Relaxed structures: I-42d CuGaSe2(101) on Fd-3m Si(111)

3 cells of CuGaSe2(101) on 8 of Si(111), with [11-1] along [1-21]; the film is strained by +0.5% and −2.1% in the plane and +0.8% along its normal. The learned potential PET-MAD placed the film on the substrate, for up to three pairs of terminations. DFT then relaxed up to 6 Å on each side of the interface, with the rest of the substrate held and the rest of the film rigid, and the same atoms of each slab alone.

The interface (30 Cu, 30 Ga, 8 H, 60 Se and 128 Si atoms), relaxed in r2SCAN+rVV10:
256
Lattice="0 6.6516 0 -15.3612 0 0 0 0 64" pbc="T T F"
H -15.35 0.006 6.98
H -11.509 0.006 6.98
H -7.669 0.006 6.98
H -3.829 0.006 6.98
H -13.43 3.332 6.98
H -9.589 3.332 6.98
H -5.749 3.332 6.98
H -1.909 3.332 6.98
Si -15.352 0.004 8.474
Si -11.512 0.004 8.474
Si -7.672 0.004 8.474
Si -3.832 0.004 8.474
Si -13.432 3.33 8.474
Si -9.592 3.33 8.474
Si -5.752 3.33 8.474
Si -1.911 3.33 8.474
Si -13.433 1.111 9.23
Si -9.593 1.111 9.23
Si -5.753 1.111 9.23
Si -1.913 1.111 9.23
Si -15.354 4.437 9.23
Si -11.513 4.437 9.23
Si -7.673 4.437 9.23
Si -3.833 4.437 9.23
Si -13.432 1.112 11.579
Si -9.591 1.112 11.579
Si -5.751 1.112 11.579
Si -1.911 1.112 11.579
Si -15.352 4.438 11.579
Si -11.512 4.438 11.579
Si -7.671 4.438 11.579
Si -3.831 4.438 11.579
Si -15.352 2.22 12.359
Si -11.511 2.22 12.359
Si -7.671 2.22 12.359
Si -3.831 2.22 12.359
Si -13.431 5.546 12.359
Si -9.591 5.546 12.359
Si -5.751 5.546 12.359
Si -1.911 5.546 12.359
Si -11.521 2.217 14.706
Si -7.681 2.217 14.706
Si -3.84 2.217 14.706
Si 0 2.217 14.706
Si -13.441 5.543 14.706
Si -9.601 5.543 14.706
Si -5.76 5.543 14.706
Si -1.92 5.543 14.706
Si -11.521 0 15.489
Si -7.681 0 15.489
Si -3.84 0 15.489
Si 0 0 15.489
Si -13.441 3.326 15.489
Si -9.601 3.326 15.489
Si -5.76 3.326 15.489
Si -1.92 3.326 15.489
Si -11.521 0 17.841
Si -7.681 0 17.841
Si -3.84 0 17.841
Si 0 0 17.841
Si -13.441 3.326 17.841
Si -9.601 3.326 17.841
Si -5.76 3.326 17.841
Si -1.92 3.326 17.841
Si -13.441 1.109 18.625
Si -9.601 1.109 18.625
Si -5.76 1.109 18.625
Si -1.92 1.109 18.625
Si -11.521 4.434 18.625
Si -7.681 4.434 18.625
Si -3.84 4.434 18.625
Si 0 4.434 18.625
Si -13.441 1.109 20.977
Si -9.601 1.109 20.977
Si -5.76 1.109 20.977
Si -1.92 1.109 20.977
Si -11.521 4.434 20.977
Si -7.681 4.434 20.977
Si -3.84 4.434 20.977
Si 0 4.434 20.977
Si -11.521 2.217 21.761
Si -7.681 2.217 21.761
Si -3.84 2.217 21.761
Si 0 2.217 21.761
Si -13.441 5.543 21.761
Si -9.601 5.543 21.761
Si -5.76 5.543 21.761
Si -1.92 5.543 21.761
Si -11.521 2.217 24.112
Si -7.681 2.217 24.112
Si -3.84 2.217 24.112
Si 0 2.217 24.112
Si -13.441 5.543 24.112
Si -9.601 5.543 24.112
Si -5.76 5.543 24.112
Si -1.92 5.543 24.112
Si -11.521 0 24.896
Si -7.681 0 24.896
Si -3.84 0 24.896
Si 0 0 24.896
Si -13.441 3.326 24.896
Si -9.601 3.326 24.896
Si -5.76 3.326 24.896
Si -1.92 3.326 24.896
Si -3.85 0.016 27.244
Si -9.617 3.294 27.243
Si -5.735 3.329 27.241
Si -7.687 6.647 27.244
Si 0 6.65 27.228
Si -13.461 3.297 27.271
Si -1.924 3.362 27.254
Si -11.548 6.641 27.288
Si -7.686 4.407 27.945
Si -5.775 1.121 28.024
Si -1.913 1.129 27.956
Si -11.529 4.4 28.023
Si -15.356 4.458 28.045
Si -13.488 1.084 28.122
Si -9.601 1.077 28.054
Si -3.845 4.468 28.073
Si -1.942 1.115 30.277
Si -7.621 4.4 30.29
Si -9.496 1.078 30.427
Si -5.78 1.203 30.378
Si -11.486 4.377 30.384
Si -0.014 4.531 30.394
Si -13.477 0.994 30.543
Si -3.762 4.519 30.454
Si -3.816 2.256 31.028
Si -9.541 5.475 31.042
Si -11.476 2.102 31.067
Si -0.089 2.296 31.092
Si -5.76 5.611 31.061
Si -7.667 2.266 31.328
Si -1.906 5.682 31.31
Si -13.375 5.335 31.37
Cu -8.339 4.212 32.734
Cu -13.358 0.101 33.139
Cu -3.139 2.425 33.199
Se -0.948 3.183 33.2
Se -6.556 5.908 33.29
Se -11.798 1.888 33.398
Cu -7.332 1.879 33.546
Cu -12.611 4.414 33.485
Cu -1.961 5.847 33.567
Se -10.133 4.802 34.326
Se -5.044 2.474 34.509
Se -15.222 0.077 34.588
Ga -10.511 0.469 34.968
Ga -5.4 4.798 35.089
Ga -0.164 2.342 35.273
Se -3.274 5.837 35.608
Se -8.442 1.514 35.663
Se -13.492 3.584 35.732
Ga -3.84 1.43 36.348
Ga -9.033 3.779 36.287
Ga -14.035 5.792 36.43
Se -11.977 0.324 36.941
Se -1.815 2.583 37.016
Se -6.937 4.827 36.977
Cu -7.449 0.431 37.576
Cu -12.504 2.54 37.644
Cu -2.317 4.856 37.581
Se -5.387 1.49 38.217
Se -10.508 3.708 38.217
Se -0.267 5.925 38.217
Cu -0.767 1.516 38.871
Cu -5.888 3.733 38.871
Cu -11.008 5.95 38.871
Se -8.948 0.367 39.458
Se -14.069 2.584 39.458
Se -3.828 4.802 39.458
Ga -4.351 0.401 40.111
Ga -9.472 2.619 40.111
Ga -14.592 4.836 40.111
Se -2.276 1.485 40.732
Se -7.396 3.703 40.732
Se -12.516 5.92 40.732
Ga -13.039 1.522 41.376
Ga -2.798 3.739 41.376
Ga -7.918 5.957 41.376
Se -5.861 0.412 42.008
Se -10.981 2.63 42.008
Se -0.74 4.847 42.008
Cu -1.262 0.441 42.634
Cu -6.382 2.658 42.634
Cu -11.503 4.875 42.634
Se -14.582 1.538 43.246
Se -4.341 3.755 43.246
Se -9.461 5.973 43.246
Cu -9.962 1.564 43.9
Cu -15.082 3.781 43.9
Cu -4.842 5.998 43.9
Se -2.782 0.415 44.487
Se -7.902 2.632 44.487
Se -13.023 4.849 44.487
Ga -13.546 0.449 45.14
Ga -3.305 2.666 45.14
Ga -8.425 4.883 45.14
Se -11.47 1.533 45.761
Se -1.229 3.75 45.761
Se -6.35 5.967 45.761
Ga -6.872 1.57 46.404
Ga -11.993 3.787 46.404
Ga -1.752 6.004 46.404
Se -15.056 0.46 47.037
Se -4.815 2.677 47.037
Se -9.935 4.894 47.037
Cu -10.457 0.488 47.663
Cu -0.216 2.705 47.663
Cu -5.336 4.923 47.663
Se -8.415 1.586 48.275
Se -13.536 3.803 48.275
Se -3.295 6.02 48.275
Cu -3.796 1.611 48.929
Cu -8.916 3.828 48.929
Cu -14.036 6.046 48.929
Se -11.976 0.463 49.516
Se -1.736 2.68 49.516
Se -6.856 4.897 49.516
Ga -7.379 0.497 50.168
Ga -12.5 2.714 50.168
Ga -2.259 4.931 50.168
Se -5.304 1.581 50.79
Se -10.424 3.798 50.79
Se -0.183 6.015 50.79
Ga -0.706 1.617 51.433
Ga -5.826 3.835 51.433
Ga -10.947 6.052 51.433
Se -8.892 0.507 52.06
Se -14.013 2.724 52.06
Se -3.772 4.941 52.06
Cu -4.247 0.548 52.704
Cu -9.368 2.765 52.704
Cu -14.488 4.982 52.704
Se -2.224 1.677 53.305
Se -7.344 3.894 53.305
Se -12.464 6.111 53.305
Cu -13.127 1.677 54.042
Cu -2.886 3.894 54.042
Cu -8.007 6.111 54.042
Se -5.89 0.569 54.454
Se -11.01 2.786 54.454
Se -0.769 5.003 54.454
Ga -1.157 0.64 55.24
Ga -6.277 2.858 55.24
Ga -11.398 5.075 55.24
Ga -9.439 1.687 55.834
Ga -14.559 3.905 55.834
Ga -4.319 6.122 55.834
Se -14.451 1.574 56.031
Se -4.21 3.792 56.031
Se -9.331 6.009 56.031
Se -2.714 0.627 57.032
Se -7.835 2.845 57.032
Se -12.955 5.062 57.032

The strained slab of I-42d CuGaSe2(101) alone (30 Cu, 30 Ga and 60 Se atoms), relaxed in r2SCAN+rVV10:
120
Lattice="0 6.6516 0 -15.3612 0 0 0 0 38.4" pbc="T T F"
Se -11.178 1.34 7.124
Se -0.937 3.557 7.124
Se -6.057 5.775 7.124
Cu -13.256 0.837 7.777
Cu -3.015 3.054 7.777
Cu -8.136 5.271 7.777
Cu -6.859 0.879 8.422
Cu -11.98 3.096 8.422
Cu -1.739 5.313 8.422
Se -15.237 0.271 8.72
Se -4.996 2.488 8.72
Se -10.116 4.705 8.72
Ga -10.605 0.395 9.237
Ga -0.364 2.612 9.237
Ga -5.485 4.83 9.237
Se -8.494 1.415 9.981
Se -13.615 3.632 9.982
Se -3.374 5.849 9.981
Ga -3.83 1.489 10.605
Ga -8.95 3.706 10.605
Ga -14.071 5.924 10.605
Se -12.019 0.37 11.232
Se -1.778 2.587 11.232
Se -6.898 4.804 11.232
Cu -7.42 0.394 11.86
Cu -12.54 2.612 11.86
Cu -2.3 4.829 11.86
Se -5.382 1.499 12.465
Se -10.502 3.716 12.465
Se -0.262 5.934 12.465
Cu -0.762 1.525 13.119
Cu -5.883 3.742 13.119
Cu -11.003 5.959 13.119
Se -8.943 0.376 13.706
Se -14.064 2.593 13.706
Se -3.823 4.811 13.706
Ga -4.346 0.41 14.359
Ga -9.466 2.627 14.359
Ga -14.587 4.845 14.359
Se -2.271 1.494 14.98
Se -7.391 3.711 14.98
Se -12.511 5.928 14.98
Ga -13.034 1.531 15.623
Ga -2.793 3.748 15.623
Ga -7.913 5.965 15.623
Se -5.856 0.421 16.256
Se -10.976 2.638 16.256
Se -0.735 4.856 16.256
Cu -1.257 0.449 16.882
Cu -6.377 2.667 16.882
Cu -11.498 4.884 16.882
Se -14.577 1.547 17.494
Se -4.336 3.764 17.494
Se -9.456 5.981 17.494
Cu -9.957 1.572 18.148
Cu -15.078 3.79 18.148
Cu -4.837 6.007 18.148
Se -2.777 0.424 18.735
Se -7.897 2.641 18.735
Se -13.018 4.858 18.735
Ga -13.541 0.458 19.387
Ga -3.3 2.675 19.387
Ga -8.42 4.892 19.387
Se -11.465 1.542 20.009
Se -1.224 3.759 20.009
Se -6.345 5.976 20.009
Ga -6.867 1.579 20.652
Ga -11.988 3.796 20.652
Ga -1.747 6.013 20.652
Se -15.05 0.469 21.284
Se -4.81 2.686 21.284
Se -9.93 4.903 21.284
Cu -10.452 0.497 21.911
Cu -0.211 2.714 21.911
Cu -5.331 4.931 21.911
Se -8.41 1.595 22.523
Se -13.531 3.812 22.523
Se -3.29 6.029 22.523
Cu -3.791 1.62 23.177
Cu -8.911 3.837 23.177
Cu -14.031 6.054 23.177
Se -11.972 0.472 23.764
Se -1.731 2.689 23.764
Se -6.851 4.906 23.764
Ga -7.374 0.505 24.416
Ga -12.495 2.723 24.416
Ga -2.254 4.94 24.416
Se -5.299 1.589 25.037
Se -10.419 3.807 25.037
Se -0.178 6.024 25.037
Ga -0.701 1.626 25.681
Ga -5.821 3.843 25.681
Ga -10.942 6.061 25.681
Se -8.887 0.515 26.308
Se -14.008 2.733 26.308
Se -3.767 4.95 26.308
Cu -4.242 0.556 26.952
Cu -9.363 2.774 26.952
Cu -14.483 4.991 26.952
Se -2.219 1.686 27.553
Se -7.339 3.903 27.553
Se -12.459 6.12 27.553
Cu -13.122 1.686 28.29
Cu -2.881 3.903 28.29
Cu -8.002 6.12 28.29
Se -5.885 0.578 28.702
Se -11.005 2.795 28.702
Se -0.764 5.012 28.702
Ga -1.152 0.649 29.488
Ga -6.272 2.866 29.488
Ga -11.393 5.084 29.488
Ga -9.434 1.696 30.082
Ga -14.554 3.913 30.082
Ga -4.314 6.131 30.082
Se -14.446 1.583 30.279
Se -4.205 3.8 30.279
Se -9.326 6.018 30.279
Se -2.709 0.636 31.28
Se -7.83 2.853 31.28
Se -12.95 5.071 31.28

The interface (30 Cu, 30 Ga, 8 H, 60 Se and 128 Si atoms), relaxed in r2SCAN+rVV10:
256
Lattice="0 6.6516 0 -15.3612 0 0 0 0 64" pbc="T T F"
H -15.35 0.006 6.908
H -11.509 0.006 6.908
H -7.669 0.006 6.908
H -3.829 0.006 6.908
H -13.43 3.332 6.908
H -9.589 3.332 6.908
H -5.749 3.332 6.908
H -1.909 3.332 6.908
Si -15.352 0.004 8.402
Si -11.512 0.004 8.402
Si -7.672 0.004 8.402
Si -3.832 0.004 8.402
Si -13.432 3.33 8.402
Si -9.592 3.33 8.402
Si -5.752 3.33 8.402
Si -1.911 3.33 8.402
Si -13.433 1.111 9.158
Si -9.593 1.111 9.158
Si -5.753 1.111 9.158
Si -1.913 1.111 9.158
Si -15.354 4.437 9.158
Si -11.513 4.437 9.158
Si -7.673 4.437 9.158
Si -3.833 4.437 9.158
Si -13.432 1.112 11.507
Si -9.591 1.112 11.507
Si -5.751 1.112 11.507
Si -1.911 1.112 11.507
Si -15.352 4.438 11.507
Si -11.512 4.438 11.507
Si -7.671 4.438 11.507
Si -3.831 4.438 11.507
Si -15.352 2.22 12.287
Si -11.511 2.22 12.287
Si -7.671 2.22 12.287
Si -3.831 2.22 12.287
Si -13.431 5.546 12.287
Si -9.591 5.546 12.287
Si -5.751 5.546 12.287
Si -1.911 5.546 12.287
Si -11.521 2.217 14.633
Si -7.681 2.217 14.633
Si -3.84 2.217 14.633
Si 0 2.217 14.633
Si -13.441 5.543 14.633
Si -9.601 5.543 14.633
Si -5.76 5.543 14.633
Si -1.92 5.543 14.633
Si -11.521 0 15.417
Si -7.681 0 15.417
Si -3.84 0 15.417
Si 0 0 15.417
Si -13.441 3.326 15.417
Si -9.601 3.326 15.417
Si -5.76 3.326 15.417
Si -1.92 3.326 15.417
Si -11.521 0 17.769
Si -7.681 0 17.769
Si -3.84 0 17.769
Si 0 0 17.769
Si -13.441 3.326 17.769
Si -9.601 3.326 17.769
Si -5.76 3.326 17.769
Si -1.92 3.326 17.769
Si -13.441 1.109 18.553
Si -9.601 1.109 18.553
Si -5.76 1.109 18.553
Si -1.92 1.109 18.553
Si -11.521 4.434 18.553
Si -7.681 4.434 18.553
Si -3.84 4.434 18.553
Si 0 4.434 18.553
Si -13.441 1.109 20.905
Si -9.601 1.109 20.905
Si -5.76 1.109 20.905
Si -1.92 1.109 20.905
Si -11.521 4.434 20.905
Si -7.681 4.434 20.905
Si -3.84 4.434 20.905
Si 0 4.434 20.905
Si -11.521 2.217 21.689
Si -7.681 2.217 21.689
Si -3.84 2.217 21.689
Si 0 2.217 21.689
Si -13.441 5.543 21.689
Si -9.601 5.543 21.689
Si -5.76 5.543 21.689
Si -1.92 5.543 21.689
Si -11.521 2.217 24.04
Si -7.681 2.217 24.04
Si -3.84 2.217 24.04
Si 0 2.217 24.04
Si -13.441 5.543 24.04
Si -9.601 5.543 24.04
Si -5.76 5.543 24.04
Si -1.92 5.543 24.04
Si -11.521 0 24.824
Si -7.681 0 24.824
Si -3.84 0 24.824
Si 0 0 24.824
Si -13.441 3.326 24.824
Si -9.601 3.326 24.824
Si -5.76 3.326 24.824
Si -1.92 3.326 24.824
Si -3.834 0.001 27.15
Si -13.421 3.283 27.178
Si -9.588 3.329 27.188
Si -5.77 3.347 27.183
Si -1.928 3.289 27.191
Si -11.518 6.614 27.164
Si -7.667 6.639 27.165
Si -0.011 6.65 27.203
Si -9.601 1.092 27.886
Si -5.741 1.121 27.902
Si -15.346 4.405 27.895
Si -3.825 4.451 27.937
Si -13.416 1.062 27.989
Si -1.955 1.073 28.042
Si -11.531 4.406 27.991
Si -7.684 4.446 28.04
Si -9.491 1.151 30.191
Si -5.823 1.168 30.213
Si -15.345 4.383 30.224
Si -3.834 4.488 30.284
Si -13.329 1.05 30.371
Si -11.49 4.394 30.375
Si -7.643 4.356 30.419
Si -1.964 1.042 30.458
Si -15.309 2.128 30.945
Si -9.571 5.597 31.004
Si -5.756 5.652 31.047
Si -11.384 2.171 31.142
Si -3.955 2.3 31.078
Si -13.465 5.471 31.124
Si -7.654 2.143 31.219
Si -1.857 5.399 31.2
Se -0.302 2.06 33.23
Se -4.939 3.096 33.164
Se -10.251 5.907 33.246
Ga -10.593 1.753 33.398
Ga -1.021 4.526 33.397
Ga -5.325 5.674 33.401
Se -13.914 5.248 33.518
Se -3.242 0.137 34.13
Se -8.474 2.634 34.191
Ga -14.145 0.763 34.669
Ga -3.678 2.326 35.011
Ga -8.862 4.822 34.951
Se -12.039 1.661 35.375
Se -6.784 5.947 35.376
Se -1.842 3.803 35.615
Cu -7.421 1.535 36.028
Cu -2.362 6.061 36.208
Cu -12.256 3.662 36.493
Se -0.23 0.435 36.639
Se -5.378 2.637 36.724
Se -10.45 5.077 36.788
Cu -11.038 0.687 37.341
Cu -5.873 4.908 37.332
Cu -0.712 2.648 37.372
Se -8.909 1.619 37.934
Se -14.066 3.813 37.962
Se -3.859 6.029 38.015
Ga -4.312 1.654 38.612
Ga -9.432 3.871 38.612
Ga -14.553 6.088 38.612
Se -12.477 0.52 39.233
Se -2.236 2.738 39.233
Se -7.357 4.955 39.233
Ga -7.879 0.557 39.877
Ga -13 2.775 39.877
Ga -2.759 4.992 39.877
Se -5.822 1.665 40.509
Se -10.942 3.882 40.509
Se -0.701 6.099 40.509
Cu -1.223 1.693 41.136
Cu -6.343 3.91 41.136
Cu -11.463 6.127 41.136
Se -9.422 0.573 41.747
Se -14.543 2.79 41.747
Se -4.302 5.008 41.747
Cu -4.803 0.599 42.401
Cu -9.923 2.816 42.401
Cu -15.043 5.033 42.401
Se -2.743 1.667 42.988
Se -7.863 3.885 42.988
Se -12.983 6.102 42.988
Ga -13.507 1.702 43.641
Ga -3.266 3.919 43.641
Ga -8.386 6.136 43.641
Se -6.311 0.568 44.262
Se -11.431 2.785 44.262
Se -1.19 5.003 44.262
Ga -1.713 0.605 44.906
Ga -6.833 2.822 44.906
Ga -11.954 5.039 44.906
Se -15.016 1.713 45.538
Se -4.776 3.93 45.538
Se -9.896 6.147 45.538
Cu -10.417 1.741 46.164
Cu -0.177 3.958 46.164
Cu -5.297 6.175 46.164
Se -3.256 0.621 46.776
Se -8.376 2.838 46.776
Se -13.496 5.055 46.776
Cu -13.997 0.646 47.43
Cu -3.756 2.864 47.43
Cu -8.877 5.081 47.43
Se -11.937 1.715 48.017
Se -1.696 3.932 48.017
Se -6.817 6.149 48.017
Ga -7.34 1.749 48.67
Ga -12.46 3.966 48.67
Ga -2.22 6.184 48.67
Se -0.144 0.616 49.291
Se -5.264 2.833 49.291
Se -10.385 5.05 49.291
Ga -10.908 0.653 49.935
Ga -0.667 2.87 49.935
Ga -5.787 5.087 49.935
Se -8.85 1.76 50.567
Se -13.97 3.977 50.567
Se -3.729 6.194 50.567
Cu -4.251 1.788 51.193
Cu -9.371 4.005 51.193
Cu -14.492 6.223 51.193
Se -12.45 0.669 51.805
Se -2.21 2.886 51.805
Se -7.33 5.103 51.805
Cu -7.816 0.698 52.45
Cu -12.937 2.915 52.45
Cu -2.696 5.133 52.45
Se -5.764 1.764 53.049
Se -10.884 3.981 53.049
Se -0.643 6.198 53.049
Ga -1.165 1.794 53.693
Ga -6.285 4.011 53.693
Ga -11.405 6.228 53.693
Se -9.341 0.721 54.287
Se -14.462 2.938 54.287
Se -4.221 5.155 54.287
Ga -4.811 0.739 55.052
Ga -9.931 2.956 55.052
Ga -15.052 5.174 55.052
Se -2.737 1.967 55.537
Se -7.857 4.184 55.537
Se -12.977 6.401 55.537
Cu -12.908 2.18 55.868
Cu -2.667 4.397 55.868
Cu -7.788 6.614 55.868
Cu -1.828 0.131 56.468
Cu -6.948 2.348 56.468
Cu -12.068 4.565 56.468
Se -5.91 0.492 57.153
Se -11.03 2.709 57.153
Se -0.789 4.926 57.153

The strained slab of I-42d CuGaSe2(101) alone (30 Cu, 30 Ga and 60 Se atoms), relaxed in r2SCAN+rVV10:
120
Lattice="0 6.6516 0 -15.3612 0 0 0 0 38.4" pbc="T T F"
Se -15.103 1.447 7.118
Se -4.861 3.664 7.118
Se -9.983 5.882 7.119
Se -3.171 0.377 8.149
Se -8.291 2.594 8.149
Se -13.411 4.811 8.148
Ga -10.181 1.202 8.303
Ga -15.301 3.418 8.303
Ga -5.06 5.636 8.303
Ga -14.037 0.335 8.922
Ga -3.796 2.553 8.923
Ga -8.917 4.77 8.923
Se -12.045 1.568 9.703
Se -1.803 3.783 9.704
Se -6.923 6.001 9.704
Cu -7.428 1.661 10.177
Cu -12.548 3.88 10.177
Cu -2.308 6.095 10.177
Se -0.187 0.406 10.844
Se -5.307 2.623 10.844
Se -10.428 4.841 10.844
Cu -10.912 0.438 11.489
Cu -0.67 2.654 11.491
Cu -5.791 4.872 11.49
Se -8.869 1.543 12.096
Se -13.989 3.76 12.096
Se -3.748 5.978 12.096
Ga -4.268 1.578 12.742
Ga -9.388 3.795 12.742
Ga -14.508 6.012 12.742
Se -12.433 0.444 13.363
Se -2.192 2.662 13.363
Se -7.312 4.879 13.363
Ga -7.835 0.481 14.007
Ga -12.956 2.698 14.007
Ga -2.715 4.915 14.007
Se -5.777 1.589 14.639
Se -10.898 3.806 14.639
Se -0.657 6.023 14.639
Cu -1.179 1.617 15.265
Cu -6.299 3.834 15.265
Cu -11.419 6.051 15.265
Se -9.378 0.497 15.877
Se -14.498 2.714 15.877
Se -4.258 4.931 15.877
Cu -4.758 0.523 16.531
Cu -9.879 2.74 16.531
Cu -14.999 4.957 16.531
Se -2.698 1.591 17.118
Se -7.819 3.808 17.118
Se -12.939 6.026 17.118
Ga -13.462 1.625 17.771
Ga -3.222 3.842 17.771
Ga -8.342 6.06 17.771
Se -6.266 0.492 18.392
Se -11.387 2.709 18.392
Se -1.146 4.926 18.392
Ga -1.669 0.529 19.035
Ga -6.789 2.746 19.035
Ga -11.909 4.963 19.035
Se -14.972 1.636 19.668
Se -4.731 3.854 19.668
Se -9.852 6.071 19.668
Cu -10.373 1.664 20.294
Cu -0.133 3.882 20.294
Cu -5.253 6.099 20.294
Se -3.212 0.545 20.906
Se -8.332 2.762 20.906
Se -13.452 4.979 20.906
Cu -13.953 0.57 21.56
Cu -3.712 2.787 21.56
Cu -8.833 5.005 21.56
Se -11.893 1.639 22.147
Se -1.652 3.856 22.147
Se -6.773 6.073 22.147
Ga -7.296 1.673 22.799
Ga -12.416 3.89 22.799
Ga -2.175 6.107 22.799
Se -0.1 0.54 23.421
Se -5.22 2.757 23.421
Se -10.341 4.974 23.421
Ga -10.863 0.576 24.064
Ga -0.623 2.794 24.064
Ga -5.743 5.011 24.064
Se -8.806 1.684 24.697
Se -13.926 3.901 24.697
Se -3.685 6.118 24.697
Cu -4.207 1.712 25.323
Cu -9.327 3.929 25.323
Cu -14.448 6.146 25.323
Se -12.406 0.592 25.935
Se -2.166 2.81 25.935
Se -7.286 5.027 25.935
Cu -7.772 0.622 26.58
Cu -12.892 2.839 26.58
Cu -2.652 5.056 26.58
Se -5.72 1.687 27.179
Se -10.84 3.905 27.179
Se -0.599 6.122 27.179
Ga -1.121 1.718 27.822
Ga -6.241 3.935 27.822
Ga -11.361 6.152 27.822
Se -9.297 0.645 28.417
Se -14.418 2.862 28.417
Se -4.177 5.079 28.417
Ga -4.767 0.663 29.182
Ga -9.887 2.88 29.182
Ga -15.008 5.097 29.182
Se -2.693 1.89 29.666
Se -7.813 4.108 29.666
Se -12.933 6.325 29.666
Cu -12.864 2.104 29.998
Cu -2.623 4.321 29.998
Cu -7.743 6.538 29.998
Cu -1.784 0.054 30.598
Cu -6.904 2.272 30.598
Cu -12.024 4.489 30.598
Se -5.866 0.416 31.282
Se -10.986 2.633 31.282
Se -0.745 4.85 31.282
